Relaxed point defects in Cd5P2O10 (P21/c)

Each is one defect in a periodic cell, named by the atoms that it adds and removes. Nearby atoms may have rearranged, and its site needn't be the most stable one. Unless it was free, the lattice is the bulk crystal's, which may come from another functional.

O in place of one P atom (Cd20O41P7, charge -3), loosely relaxed in r2SCAN+rVV10:
68
Lattice="6.6552 -5.792 0.3313 6.6552 5.792 0.3313 -2.3144 0 10.814" pbc="T T T"
O 1.603 -0.549 0.225
Cd 9.852 -2.644 0.84
O 7.973 2.361 0.861
O 4.172 0.102 1.03
O 7.828 -3.332 1.074
Cd 6.362 -1.702 1.384
Cd 6.573 3.976 1.401
O 4.023 -1.246 1.576
P 11.388 0.487 2.019
Cd 1.745 0.856 2.131
O 10.355 -0.627 2.268
Cd 8.368 0.76 2.335
O 10.709 1.804 2.44
O 3.556 2.094 2.452
O 5.987 -5.601 2.551
O 6.597 -0.146 2.868
O 1.481 -1.146 3.429
O 6.204 3.056 3.452
Cd 4.946 0.858 3.558
O 6.121 -2.751 3.655
Cd 3.832 -2.283 3.668
Cd 3.909 3.668 3.834
O 8.381 -1.561 4.155
O 1.337 1.783 4.248
O 8.476 2.243 4.231
P 7.434 3.379 4.326
P 7.35 -2.589 4.577
Cd 5.751 -4.861 4.731
O 3.949 -0.57 4.997
O 10.841 -0.506 5.506
O 4.077 -3.535 5.619
Cd 2 -0.085 5.643
Cd 8.819 0.164 5.695
O 4.111 2.198 5.684
O 7.007 3.673 5.765
O 6.854 -2.265 5.993
O 0.109 0.528 6.387
O 6.967 0.746 6.387
Cd 5.398 -0.64 6.57
Cd 5.262 4.795 6.996
P 3.672 -3.395 7.08
P 3.644 2.386 7.103
O 2.574 -2.293 7.191
O 2.682 3.582 7.264
O 2.905 1.126 7.633
Cd 7.228 2.346 7.741
Cd 7.217 -3.458 7.872
O 4.87 -2.965 7.941
O 9.719 1.071 7.908
O 4.879 2.707 8.023
Cd 2.769 -0.836 8.935
O 5.048 -0.108 8.852
O 0.464 -1.467 8.964
O 7.127 -1.543 9.146
O 4.953 5.568 9.116
Cd 9.29 -0.691 9.403
O 0.382 1.024 9.419
P -0.358 -0.306 9.572
O 7.241 0.913 9.551
P 6.339 -0.333 9.688
Cd 4.542 -3.911 10.058
Cd 4.248 1.807 10.107
O 2.982 -2.519 10.255
O 2.878 3.457 10.553
O 3.007 0.132 10.948
O 5.982 -0.585 11.139
Cd 7.661 2.874 11.191
O 9.501 0.521 11.374

O in place of one P atom (Cd20O41P7, charge +2, atomic moments summing to 0.9 μB), loosely relaxed in r2SCAN+rVV10:
68
Lattice="6.6552 -5.792 0.3313 6.6552 5.792 0.3313 -2.3144 0 10.814" pbc="T T T"
O 1.695 -0.606 0.2
O 8.229 -0.559 0.419
O 7.933 2.405 0.736
O 7.803 -3.376 0.96
O 5.729 0.536 1.198
Cd 6.367 -1.748 1.397
Cd 6.539 3.963 1.357
P 11.344 0.532 1.917
O 3.916 -0.542 2.004
Cd 1.677 0.73 2.02
O 3.441 2.174 2.036
O 4.747 0.526 2.122
O 10.332 -0.58 2.232
Cd 8.431 0.94 2.228
O 10.714 1.891 2.318
O 5.988 -5.572 2.39
O 7.037 -0.47 3.22
O 6.137 2.925 3.407
O 1.273 -1.076 3.484
O 6.059 -2.908 3.574
Cd 3.782 -2.351 3.748
Cd 3.859 3.584 3.665
O 8.033 -1.357 3.868
O 1.652 2.033 3.999
O 8.442 2.28 4.123
P 7.357 3.365 4.302
P 7.261 -2.669 4.475
Cd 5.64 -5.05 4.584
Cd 5.646 0.939 4.573
O 4.145 -0.627 5.016
Cd 2.182 0.065 5.445
O 10.792 -0.72 5.492
O 4.053 -3.67 5.586
O 3.949 2.184 5.58
O 6.879 3.467 5.741
O 6.926 -2.329 5.902
Cd 8.815 -0.194 6.023
O 0.215 0.551 6.09
O 6.863 0.512 6.352
Cd 5.319 -0.986 6.842
P 3.614 -3.462 7.023
P 3.587 2.43 7.036
Cd 5.422 4.823 6.989
O 2.561 -2.33 7.139
O 9.252 -2.185 7.55
O 2.882 1.17 7.618
Cd 7.208 2.229 7.647
Cd 7.195 -3.588 7.82
O 4.843 -3.038 7.891
O 9.626 1.043 7.922
O 4.859 2.754 7.884
Cd 2.624 -0.743 8.812
O -1.643 -0.057 8.774
O 0.403 -1.484 8.857
O 4.937 -0.154 8.956
O 7.021 -1.616 9.265
Cd 9.32 -0.729 9.378
O 0.597 0.955 9.44
P -0.317 -0.293 9.549
O 7.153 0.882 9.522
P 6.258 -0.346 9.767
Cd 4.287 1.847 9.935
Cd 4.318 -3.814 9.966
O 2.918 -2.167 10.398
O 2.864 3.39 10.503
Cd 7.626 2.826 11.013
O 9.395 0.591 11.244
Cd 7.459 -2.735 11.252

O in place of one P atom (Cd20O41P7, charge -2, atomic moments summing to 0.9 μB), loosely relaxed in r2SCAN+rVV10:
68
Lattice="6.6552 -5.792 0.3313 6.6552 5.792 0.3313 -2.3144 0 10.814" pbc="T T T"
O 1.612 -0.528 0.233
Cd 9.899 -2.689 0.849
O 4.128 0.074 0.84
O 8.008 2.382 0.861
O 7.869 -3.335 1.084
Cd 6.412 -1.733 1.43
Cd 6.597 3.979 1.426
O 4.057 -1.097 1.609
P 11.394 0.512 2.009
Cd 1.783 0.839 2.142
O 10.37 -0.612 2.252
Cd 8.4 0.781 2.334
O 10.708 1.829 2.438
O 5.998 -5.574 2.533
O 3.659 1.979 2.456
O 6.546 -0.056 2.777
O 1.495 -1.167 3.424
O 6.192 3.06 3.466
O 6.064 -2.708 3.652
Cd 3.787 -2.319 3.722
Cd 5.03 0.895 3.835
Cd 3.858 3.655 3.77
O 8.32 -1.54 4.053
O 1.306 1.796 4.191
O 8.455 2.218 4.242
P 7.428 3.371 4.332
P 7.321 -2.582 4.543
Cd 5.725 -4.887 4.713
O 3.942 -0.619 5.057
O 10.802 -0.544 5.491
O 4.07 -3.572 5.641
Cd 1.988 -0.072 5.632
O 4.028 2.189 5.649
Cd 8.776 0.098 5.726
O 7.008 3.682 5.769
O 6.891 -2.26 5.978
O 6.862 0.724 6.243
O 0.098 0.546 6.361
Cd 5.379 -0.747 6.665
Cd 5.253 4.811 6.992
P 3.648 -3.429 7.095
P 3.623 2.373 7.09
O 2.544 -2.34 7.217
O 2.653 3.554 7.285
O 2.924 1.102 7.647
Cd 7.205 2.288 7.657
Cd 7.209 -3.461 7.876
O 9.703 1.032 7.921
O 4.848 -2.976 7.956
O 4.888 2.711 7.963
Cd 2.777 -0.82 8.923
O 5.035 -0.104 8.885
O 0.484 -1.461 8.984
O 7.125 -1.524 9.15
O 4.975 5.591 9.119
Cd 9.309 -0.708 9.421
O 0.419 1.03 9.427
O 7.219 0.94 9.531
P -0.34 -0.295 9.579
P 6.34 -0.322 9.708
Cd 4.546 -3.889 10.075
Cd 4.33 1.873 10.059
O 3.013 -2.429 10.321
O 2.913 3.454 10.569
O 3.074 0.195 11.059
Cd 7.693 2.823 11.136
O 5.995 -0.563 11.16
O 9.484 0.575 11.355

Cd in place of one O atom (Cd21O39P8, charge +2), loosely relaxed in r2SCAN+rVV10:
68
Lattice="6.6552 -5.792 0.3313 6.6552 5.792 0.3313 -2.3144 0 10.814" pbc="T T T"
O 1.383 -0.653 0.191
O 5.244 0.701 0.32
O 8.187 -0.642 0.507
O 11.865 0.713 0.626
O 8.021 2.287 1.079
Cd 9.011 -2.615 1.424
Cd 6.218 -1.664 1.405
Cd 6.379 3.699 1.49
P 4.766 0.632 1.779
O 3.785 -0.553 1.956
O 10.675 -0.986 2.095
P 11.45 0.349 2.052
Cd 1.702 0.423 2.088
O 4.095 1.946 2.224
Cd 8.315 0.741 2.55
O 6.065 -5.651 2.588
O 6.006 0.306 2.663
O 10.572 1.482 2.651
O 6.008 -2.63 3.419
O 8.286 -1.512 3.397
O 1.578 -1.295 3.615
O 6.156 3.055 3.674
Cd 3.742 -2.197 3.765
Cd 3.918 3.676 3.815
O 8.047 -3.898 4.088
P 7.369 -2.525 4.165
O 8.336 2.055 4.433
P 7.437 3.303 4.524
Cd 5.567 -4.771 4.609
Cd 5.483 1.097 4.78
O 4.078 -0.527 5.161
O 10.728 -0.485 5.49
O 7.161 -2.045 5.594
Cd 2.109 0.074 5.627
O 3.569 2.253 5.589
O 4.128 -3.375 5.722
Cd 8.718 -0.071 6.012
O 7.009 3.603 5.954
O 0.14 0.679 6.084
O 6.76 0.601 6.49
Cd 5.3 -0.956 6.892
Cd 5.344 4.908 6.917
P 3.411 2.596 7.079
P 3.613 -3.309 7.157
O 2.62 -2.129 7.328
Cd 7.075 -3.316 7.501
O 9.192 -1.938 7.597
O 4.797 2.798 7.714
O 2.661 1.428 7.8
Cd 7.264 2.263 7.785
O 9.531 1.196 7.908
O 4.846 -3.021 8.077
O -1.626 -0.104 8.69
O 4.987 -0.093 9.034
Cd 2.766 -0.743 9.105
O 6.932 -1.723 9.266
O 0.754 0.23 9.297
Cd 9.341 -0.509 9.493
O 6.608 3.702 9.456
P -0.471 -0.671 9.554
O 7.257 0.727 9.689
P 6.274 -0.455 9.841
Cd 4.768 2.072 9.911
Cd 1.549 2.17 9.902
Cd 4.738 -3.82 10.32
O 3.134 3.494 10.324
O 2.989 -2.402 10.47
Cd 7.73 2.601 11.293

Cd in place of one O atom (Cd21O39P8, charge +4), loosely relaxed in r2SCAN+rVV10:
68
Lattice="6.6552 -5.792 0.3313 6.6552 5.792 0.3313 -2.3144 0 10.814" pbc="T T T"
O 1.277 -0.733 0.402
O 8.355 -0.877 0.527
O 11.854 0.666 0.629
Cd 9.992 2.858 0.583
O 8.016 2.238 1.035
Cd 9.885 -2.254 1.302
Cd 6.406 -1.734 1.375
P 4.634 0.462 1.554
Cd 6.417 3.677 1.58
O 3.825 -0.837 1.775
O 3.754 1.651 2.037
P 11.61 0.558 2.122
Cd 1.782 0.383 2.288
O 5.944 0.373 2.375
O 11.119 -0.872 2.481
Cd 8.364 0.694 2.503
O 6.238 -5.024 2.603
O 10.533 1.582 2.595
O 8.492 -1.562 3.202
O 6.141 -2.465 3.404
O 1.56 -1.484 3.571
Cd 3.801 -2.234 3.664
O 6.023 3.032 3.674
O 1.494 1.965 3.882
Cd 3.866 3.623 4.043
P 7.522 -2.439 4.082
O 8.065 1.854 4.427
P 7.323 3.204 4.526
Cd 5.62 0.87 4.611
Cd 5.589 -4.813 4.707
O 4.045 -0.577 5.079
O 3.877 -3.512 5.528
O 7.38 -1.773 5.453
Cd 2.063 -0.059 5.639
O 10.741 -0.504 5.676
O 3.899 2.155 5.71
O 6.938 3.594 5.945
Cd 8.73 0.086 6.016
O 0.162 0.71 6.212
O 6.728 0.632 6.565
P 3.548 -3.296 6.993
Cd 5.136 -0.718 6.956
Cd 5.372 4.891 7.053
Cd 7.077 -3.078 7.184
O 2.483 -2.187 7.215
P 3.591 2.376 7.174
O 2.551 3.501 7.419
O 4.836 -2.846 7.76
O 2.922 1.076 7.761
Cd 7.197 2.284 7.86
O 9.659 1.218 8.007
O 4.865 2.71 7.997
Cd 2.707 -0.883 9.043
O 6.945 -1.761 9.179
O 0.466 -1.326 9.248
O 4.941 -0.183 9.191
O 4.821 5.357 9.155
Cd 1.607 2.049 9.391
Cd 9.22 -0.627 9.505
O 7.239 0.685 9.704
Cd 4.344 -3.905 9.776
P 6.299 -0.528 9.83
P -0.633 -0.395 9.792
O -0.225 1.12 9.826
Cd 4.569 1.925 10.085
O 3.036 -2.417 10.514
O 2.804 3.414 10.547
O 2.698 0.595 10.88

Cd in place of one O atom (Cd21O39P8, charge -2), loosely relaxed in r2SCAN+rVV10:
68
Lattice="6.6552 -5.792 0.3313 6.6552 5.792 0.3313 -2.3144 0 10.814" pbc="T T T"
O 1.486 -0.675 0.106
Cd 3.337 -2.674 0.264
O 5.02 0.636 0.258
O 8.045 2.313 0.81
O 7.938 -3.474 0.901
Cd 6.781 -1.64 1.237
Cd 6.491 3.875 1.27
O 3.596 -0.795 1.843
P 4.623 0.409 1.75
P 11.458 0.466 1.969
Cd 1.664 0.667 1.98
Cd 8.575 0.601 2.094
O 3.761 1.706 2.102
O 10.608 -0.799 2.155
O 6.084 -5.529 2.458
O 10.679 1.706 2.472
O 6.28 3.134 3.298
Cd 6.398 -0.037 3.359
Cd 4.043 3.474 3.616
O 6.16 -2.534 3.673
O 1.372 -1.011 3.678
Cd 3.808 -2.162 3.754
O 8.563 -1.82 4.012
O 1.229 1.595 3.985
O 8.532 2.378 4.25
P 7.411 3.418 4.328
P 7.459 -2.735 4.499
Cd 5.709 -4.938 4.648
Cd 5.433 1.321 5.25
O 4.056 -0.624 5.311
O 10.791 -0.58 5.279
Cd 8.763 0.112 5.523
O 4.145 -3.504 5.609
Cd 2.092 0.009 5.657
O 3.459 2.198 5.683
O 6.719 3.411 5.707
O 7.149 -2.47 5.971
O 0.116 0.407 6.285
O 7.003 0.567 6.65
Cd 5.57 -1.083 6.783
Cd 5.134 4.825 6.87
P 3.618 -3.373 7.03
O 2.568 -2.243 7.205
P 3.431 2.571 7.168
O 9.492 -1.831 7.605
O 9.657 1.099 7.812
Cd 7.288 2.364 7.794
O 4.865 2.615 7.764
Cd 7.053 -3.672 7.891
O 2.634 1.483 7.924
O 4.819 -2.997 7.951
O 7.028 -1.556 8.761
O 0.314 -1.633 8.901
Cd 2.592 -0.617 9.013
O 4.965 -0.116 9.017
O 4.922 5.652 8.993
Cd 9.217 -0.547 9.392
O 0.482 0.795 9.391
P -0.45 -0.42 9.468
O 7.255 0.862 9.5
P 6.39 -0.405 9.56
Cd 4.372 -3.831 10
Cd 4.389 1.864 9.969
O 2.942 3.487 10.344
O 2.988 -2.195 10.443
O 6.381 -0.861 11.007
Cd 7.645 -2.925 11.248
O 9.489 0.649 11.309

Cd in place of one O atom (Cd21O39P8, charge +3, atomic moments summing to 0.6 μB), loosely relaxed in r2SCAN+rVV10:
68
Lattice="6.6552 -5.792 0.3313 6.6552 5.792 0.3313 -2.3144 0 10.814" pbc="T T T"
Cd 3.337 -2.863 0.301
O 1.396 -0.596 0.26
O 8.38 -0.616 0.561
O 11.841 0.63 0.619
O 7.995 2.387 1.112
Cd 9.669 -2.39 1.283
Cd 6.6 -1.904 1.411
P 4.707 0.398 1.622
Cd 6.428 3.87 1.584
O 3.796 -0.835 1.806
P 11.522 0.481 2.099
Cd 1.808 0.511 2.19
O 3.948 1.64 2.183
O 10.85 -0.881 2.389
O 6.018 0.17 2.417
Cd 8.351 0.751 2.499
O 6.181 -5.37 2.593
O 10.584 1.613 2.598
O 8.342 -1.482 3.331
O 6.096 -2.677 3.46
O 1.537 -1.373 3.546
Cd 3.788 -2.208 3.703
O 6.049 3.048 3.665
O 1.566 1.979 3.898
Cd 3.812 3.545 3.96
P 7.457 -2.471 4.17
O 8.174 1.968 4.408
P 7.353 3.274 4.498
Cd 5.607 0.911 4.592
Cd 5.57 -4.822 4.662
O 4.064 -0.555 5.104
O 3.968 -3.488 5.588
O 7.231 -1.872 5.558
O 10.674 -0.533 5.56
Cd 2.056 -0.062 5.633
O 3.887 2.17 5.729
O 6.976 3.64 5.931
Cd 8.708 0.075 5.984
O 0.118 0.662 6.145
O 6.746 0.68 6.504
Cd 5.293 4.858 6.939
P 3.58 -3.296 7.042
Cd 5.175 -0.716 6.965
O 2.541 -2.157 7.223
P 3.56 2.341 7.195
Cd 7.033 -3.194 7.328
O 2.505 3.455 7.452
O 2.883 1.038 7.757
Cd 7.203 2.339 7.846
O 4.843 -2.86 7.867
O 9.642 1.217 8.005
O 4.836 2.673 8.005
O 0.442 -1.499 9.107
Cd 2.743 -0.897 9.091
O 4.776 5.244 9.07
O 4.954 -0.122 9.171
O 7.007 -1.621 9.27
O -0.139 1.017 9.319
Cd 9.183 -0.62 9.507
Cd 1.684 2.064 9.509
P -0.597 -0.46 9.585
O 7.209 0.871 9.674
Cd 4.413 -3.93 9.894
P 6.314 -0.372 9.86
Cd 4.592 1.994 10.143
O 3.058 -2.423 10.571
O 2.826 3.457 10.606
O 2.737 0.569 10.94

Cd in place of one O atom (Cd21O39P8, charge -1, atomic moments summing to 0.7 μB), loosely relaxed in r2SCAN+rVV10:
68
Lattice="6.6552 -5.792 0.3313 6.6552 5.792 0.3313 -2.3144 0 10.814" pbc="T T T"
O 1.437 -0.717 0.083
Cd 3.3 -2.757 0.218
O 5.126 0.589 0.255
O 7.931 -3.456 0.899
O 8.012 2.273 0.86
Cd 6.622 -1.732 1.291
Cd 6.481 3.827 1.332
P 4.599 0.411 1.702
O 3.575 -0.792 1.79
P 11.436 0.458 1.949
Cd 1.657 0.641 1.92
O 10.515 -0.766 2.109
O 3.781 1.723 2.062
Cd 8.512 0.667 2.308
O 6.054 -5.621 2.438
O 10.706 1.714 2.484
O 6.285 3.044 3.378
Cd 6.308 -0.058 3.516
O 6.187 -2.518 3.593
Cd 4.037 3.496 3.566
Cd 3.824 -2.215 3.687
O 1.386 -1.039 3.663
O 1.241 1.595 3.917
O 8.572 -1.806 3.983
O 8.57 2.355 4.27
P 7.447 3.395 4.358
P 7.472 -2.739 4.453
Cd 5.769 -4.977 4.639
O 4.261 -0.538 5.097
O 10.862 -0.625 5.311
Cd 5.47 1.485 5.406
O 4.194 -3.496 5.588
Cd 2.234 0.038 5.567
Cd 8.829 0.026 5.611
O 3.406 2.212 5.67
O 6.813 3.396 5.766
O 7.127 -2.483 5.919
O 0.238 0.386 6.254
O 7.027 0.551 6.641
Cd 5.576 -1.084 6.783
Cd 5.247 4.808 6.883
P 3.646 -3.321 6.997
O 2.646 -2.134 7.119
P 3.38 2.623 7.156
O 9.425 -1.784 7.59
O 4.835 2.661 7.715
O 9.602 1.201 7.819
Cd 7.376 2.323 7.843
Cd 7.051 -3.692 7.88
O 4.846 -2.984 7.934
O 2.621 1.533 7.939
O 0.272 -1.682 8.88
O 4.959 -0.101 8.909
O 6.978 -1.644 9.006
Cd 2.573 -0.592 9.023
O 4.929 5.671 8.958
Cd 9.213 -0.546 9.408
O 0.503 0.743 9.4
P -0.462 -0.449 9.46
O 7.245 0.802 9.535
P 6.3 -0.408 9.642
Cd 4.4 1.89 9.949
Cd 4.392 -3.834 9.981
O 2.943 -2.233 10.401
O 2.94 3.492 10.379
O 6.063 -0.706 11.112
Cd 7.599 -2.808 11.26
O 9.484 0.669 11.298

P in place of one O atom (Cd20O39P9, charge +1), loosely relaxed in r2SCAN+rVV10:
68
Lattice="6.6552 -5.792 0.3313 6.6552 5.792 0.3313 -2.3144 0 10.814" pbc="T T T"
O 5.113 0.784 0.255
O 8.171 -0.893 0.503
Cd 9.942 2.899 0.581
P 8.221 -4.255 0.763
O 7.98 2.373 1.124
Cd 6.437 -2.019 1.413
Cd 6.615 3.983 1.538
P 4.78 0.445 1.715
O 3.798 -0.747 1.807
P 11.36 0.435 1.992
O 10.374 -0.735 2.194
Cd 8.367 0.581 2.335
O 4.149 1.652 2.436
O 6.076 0.043 2.464
O 10.708 1.727 2.574
Cd 1.933 0.627 2.748
O 12.648 0.126 2.811
O 6.241 -2.794 3.478
O 1.663 -1.448 3.479
Cd 3.889 -2.201 3.646
O 6.104 3.162 3.645
Cd 3.776 3.628 3.69
O 8.07 -1.089 3.933
O 1.818 2.325 4.125
O 8.161 1.88 4.235
P 7.399 -2.363 4.449
P 7.436 3.215 4.417
Cd 5.498 -4.731 4.567
Cd 5.635 0.974 4.58
O 4.096 -0.542 5.023
O 10.709 -0.496 5.4
O 3.75 -3.495 5.587
O 4.182 2.411 5.62
O 6.785 -2.187 5.823
Cd 2.1 -0.26 5.77
Cd 8.765 0.182 5.856
O 0.154 0.586 5.904
O 7.195 3.523 5.9
O 6.785 0.625 6.472
Cd 5.384 4.718 6.668
Cd 5.245 -0.846 6.904
P 3.649 2.409 7.042
P 3.519 -3.239 7.068
O 2.67 -1.975 7.318
O 2.568 3.497 7.251
O 3.065 1.05 7.455
Cd 7.208 -3.496 7.609
O 4.869 -3.042 7.808
Cd 7.149 2.206 7.898
O 4.856 2.766 7.963
O 9.408 1.358 8.055
O 0.698 0.573 8.79
O 4.96 5.644 8.774
O 4.929 -0.256 9.07
O 7.091 -1.599 9.223
Cd 2.656 -0.541 9.156
P -0.394 -0.409 9.205
Cd 9.287 -0.693 9.324
O 6.763 3.954 9.429
Cd 4.189 -3.803 9.826
O 7.005 0.842 9.835
P 6.234 -0.492 9.878
Cd 4.61 1.972 10.058
O 2.874 -2.221 10.489
O 3.192 3.609 10.491
O -0.686 -0.149 10.753
Cd 1.306 2.772 10.824
O 9.353 0.638 11.326

P in place of one O atom (Cd20O39P9, charge +3), loosely relaxed in r2SCAN+rVV10:
68
Lattice="6.6552 -5.792 0.3313 6.6552 5.792 0.3313 -2.3144 0 10.814" pbc="T T T"
Cd 3.364 -2.723 0.186
O 4.743 3.846 0.238
O 9.024 -0.701 0.758
O 7.954 -3.441 0.932
O 8.044 2.357 0.983
Cd 6.533 -1.895 1.441
Cd 6.816 4.031 1.539
P 10.379 -1.265 1.591
P 4.674 0.361 1.648
O 3.909 -0.966 1.717
P 11.473 0.599 1.788
Cd 1.622 0.874 2.181
O 6.047 0.182 2.336
O 3.861 1.459 2.34
O 5.978 -5.579 2.409
O 10.58 1.677 2.414
Cd 8.213 0.883 2.552
O 1.387 -1.172 3.376
O 6.087 3.027 3.538
O 6.092 -2.693 3.552
Cd 3.739 -2.149 3.663
O 8.027 -1.048 3.743
Cd 3.686 3.476 3.752
O 8.354 -3.478 4.281
O 8.354 2.223 4.305
P 7.355 -2.297 4.372
P 7.35 3.398 4.383
Cd 5.509 -4.761 4.516
Cd 5.483 1.045 4.579
O 4.052 -0.497 5.041
O 10.628 -0.52 5.275
O 3.997 -3.421 5.513
Cd 2.054 -0.082 5.61
O 7.019 -1.995 5.827
Cd 8.683 0.158 5.815
O 4.119 2.498 5.839
O 6.981 3.683 5.825
O 0.092 0.632 5.929
O 6.71 0.722 6.405
Cd 5.226 4.829 6.682
Cd 5.257 -0.817 6.894
P 3.581 -3.293 6.965
O 2.547 -2.165 7.175
P 3.687 2.286 7.281
Cd 7.143 -3.476 7.528
O 3.237 0.827 7.534
O 2.54 3.248 7.685
O 4.849 -2.902 7.809
O 9.631 1.179 7.811
Cd 7.205 2.32 7.77
O 4.879 2.62 8.217
O 4.94 5.487 8.839
O 0.321 -1.799 8.97
Cd 2.619 -0.733 9.01
O 0.54 0.666 8.952
Cd 9.378 -0.642 9.284
P -0.42 -0.501 9.334
O 6.966 -1.932 9.378
O 7.409 0.554 9.472
O 5.052 -0.331 9.695
Cd 4.533 -3.725 9.855
P 6.522 -0.589 9.928
Cd 4.499 1.782 10.182
O 3.039 -2.235 10.448
Cd 0.92 2.178 10.531
O -0.738 -0.468 10.828
O 2.619 0.781 10.976
O 9.621 0.81 11.182

P in place of one O atom (Cd20O39P9, charge +5), loosely relaxed in r2SCAN+rVV10:
68
Lattice="6.6552 -5.792 0.3313 6.6552 5.792 0.3313 -2.3144 0 10.814" pbc="T T T"
O 1.511 -0.31 0.294
O 8.472 -0.535 0.705
O 8.031 2.496 0.805
Cd 6.552 4 1.411
Cd 6.009 -2.096 1.463
P 9.164 -1.604 1.698
P 4.724 0.325 1.702
O 3.929 -1.004 1.858
P 11.376 0.514 2.033
O 3.877 1.503 2.211
O 10.454 -0.851 2.251
Cd 1.826 0.428 2.333
O 5.958 -5.592 2.549
O 6.03 0.151 2.521
Cd 8.038 1.205 2.453
O 10.512 1.655 2.556
O 8.203 -1.366 3.003
O 6.17 -2.865 3.438
O 6.116 3.06 3.476
O 1.533 -1.338 3.635
O 1.828 2.16 3.725
Cd 3.701 -2.28 3.779
Cd 3.945 3.293 4
P 7.504 -2.479 4.083
O 8.123 2.001 4.467
P 7.282 3.306 4.486
Cd 5.569 -4.899 4.664
Cd 5.676 0.811 4.724
O 4.153 -0.696 5.188
O 7.345 -1.783 5.386
O 10.727 -0.674 5.429
O 3.882 -3.643 5.524
Cd 2.187 -0.092 5.736
O 3.885 1.981 5.754
O 6.768 3.597 5.876
Cd 8.807 0.009 5.99
O 0.224 0.673 6.054
O 6.843 0.596 6.599
P 3.591 -3.375 6.991
Cd 5.392 -0.901 6.989
Cd 5.282 4.941 6.954
O 2.514 -2.282 7.216
P 3.566 2.371 7.192
Cd 7.227 -3.403 7.621
O 9.21 -2.241 7.596
O 4.901 -2.919 7.725
Cd 7.163 2.36 7.78
O 2.868 1.166 7.883
O 4.857 2.783 7.946
O 9.765 1.112 8
Cd 2.745 -0.762 9.012
O 4.915 5.389 9.119
O 0.55 -1.357 9.161
O 4.994 -0.166 9.295
O 0.05 1.168 9.308
O 6.987 -1.723 9.432
Cd 9.272 -0.765 9.378
P -0.445 -0.287 9.621
Cd 4.374 -4.012 9.705
O 7.302 0.786 9.655
P 6.381 -0.399 9.856
Cd 4.391 1.941 10.003
O 3.12 -2.453 10.345
O 2.971 3.517 10.556
Cd 1.237 2.337 10.68
O 2.733 0.528 11.024
Cd 7.727 2.759 11.097
O 9.395 0.622 11.39

P in place of one O atom (Cd20O39P9, charge -1), loosely relaxed in r2SCAN+rVV10:
68
Lattice="6.6552 -5.792 0.3313 6.6552 5.792 0.3313 -2.3144 0 10.814" pbc="T T T"
O 5.13 0.768 0.305
P 8.092 -3.51 1.135
O 7.974 2.249 1.113
Cd 6.293 -1.938 1.516
Cd 6.557 3.871 1.491
P 4.821 0.481 1.771
O 3.888 -0.75 1.912
P 11.364 0.473 2.001
O 4.156 -3.988 2.221
O 10.315 -0.646 2.217
Cd 1.834 0.386 2.178
Cd 8.354 0.518 2.382
O 6.116 0.101 2.549
O 4.2 1.691 2.462
O 12.627 0.057 2.796
O 1.602 -1.285 3.592
O 6.169 3.101 3.615
Cd 3.717 3.573 3.661
O 6.115 -2.733 3.823
Cd 3.813 -2.261 3.753
O 8.154 -1.237 4.044
O 1.716 2.086 4.087
O 8.368 2.041 4.218
P 7.468 3.268 4.433
Cd 5.662 -4.817 4.587
P 7.445 -2.498 4.595
Cd 5.596 1.038 4.621
O 4.146 -0.547 5.076
O 10.852 -0.561 5.335
Cd 2.187 0.049 5.642
O 3.997 2.336 5.638
O 3.888 -3.561 5.663
Cd 8.903 0.102 5.878
O 7.115 3.489 5.895
O 7.106 -2.293 6.075
O 0.17 0.543 6.067
O 6.883 0.587 6.338
Cd 5.42 -0.985 6.814
Cd 5.378 4.762 6.816
P 3.559 -3.225 7.114
P 3.582 2.588 7.082
O 2.766 -1.919 7.231
O 9.524 -1.849 7.539
O 2.681 1.447 7.612
Cd 7.175 2.19 7.77
Cd 7.101 -3.65 7.904
O 4.873 -3.053 7.92
O 4.869 2.658 7.939
O 9.397 1.395 8.057
O 0.25 -1.818 8.779
O 4.908 -0.171 8.855
O 4.97 5.625 8.937
Cd 2.61 -0.574 9.12
O 7.038 -1.547 9.179
O 0.63 0.576 9.224
P -0.403 -0.563 9.392
Cd 9.253 -0.582 9.388
O 7.035 0.897 9.64
P 6.178 -0.388 9.745
Cd 4.361 -3.847 9.999
Cd 4.554 1.925 10.05
O 2.84 -2.262 10.442
O 3.15 3.577 10.433
O -0.704 -0.861 10.85
Cd 1.246 2.957 10.933
O 5.703 -0.583 11.162
O 9.341 0.632 11.327
Cd 7.575 2.857 11.268

P in place of one O atom (Cd20O39P9, charge +2, atomic moments summing to 0.6 μB), loosely relaxed in r2SCAN+rVV10:
68
Lattice="6.6552 -5.792 0.3313 6.6552 5.792 0.3313 -2.3144 0 10.814" pbc="T T T"
Cd 3.544 3.094 0.25
P 1.467 1.309 0.535
O 8.214 -0.912 0.561
O 8.016 2.334 1.038
Cd 6.342 -1.804 1.419
P 4.737 0.59 1.646
Cd 6.657 3.928 1.574
O 3.789 -0.612 1.847
P 11.387 0.418 1.995
O 10.455 -0.805 2.167
O 4.078 1.869 2.217
O 6.037 0.267 2.424
Cd 8.394 0.626 2.36
O 6.048 -5.641 2.451
O 10.66 1.65 2.619
Cd 2.016 0.567 2.927
O 6.25 -2.782 3.378
O 1.679 -1.536 3.448
Cd 3.893 -2.222 3.614
O 6.092 3.151 3.665
Cd 3.793 3.64 3.749
O 8.002 -1.025 3.913
O 8.109 1.823 4.28
O 8.483 -3.397 4.393
P 7.37 -2.331 4.393
P 7.424 3.181 4.436
Cd 5.507 -4.717 4.566
Cd 5.67 0.935 4.607
O 4.067 -0.528 4.958
O 10.717 -0.479 5.418
O 3.765 -3.497 5.575
O 4.192 2.382 5.625
O 6.718 -2.221 5.755
Cd 2.102 -0.302 5.802
Cd 8.762 0.16 5.88
O 0.176 0.578 5.891
O 7.204 3.518 5.916
O 6.772 0.554 6.512
Cd 5.391 4.717 6.672
Cd 5.185 -0.866 6.898
P 3.66 2.385 7.048
P 3.535 -3.256 7.059
O 2.731 -1.963 7.312
O 2.562 3.459 7.255
O 3.112 1.01 7.464
Cd 7.211 -3.485 7.578
O 4.888 -3.086 7.806
Cd 7.128 2.17 7.885
O 9.395 1.362 8.043
O 4.86 2.768 7.972
O 4.961 5.633 8.79
O 0.655 0.675 8.869
O 0.211 -1.79 9.019
Cd 2.618 -0.546 9.14
O 4.939 -0.317 9.117
P -0.375 -0.401 9.184
O 7.07 -1.744 9.347
Cd 9.297 -0.694 9.312
Cd 4.264 -3.764 9.831
O 7.079 0.738 9.795
P 6.246 -0.551 9.901
Cd 4.525 1.961 10.04
O 2.899 -2.229 10.491
O 3.206 3.659 10.522
O -0.678 -0.256 10.772
O 2.73 0.816 10.978
O 9.354 0.702 11.333
Cd 7.674 2.725 11.26
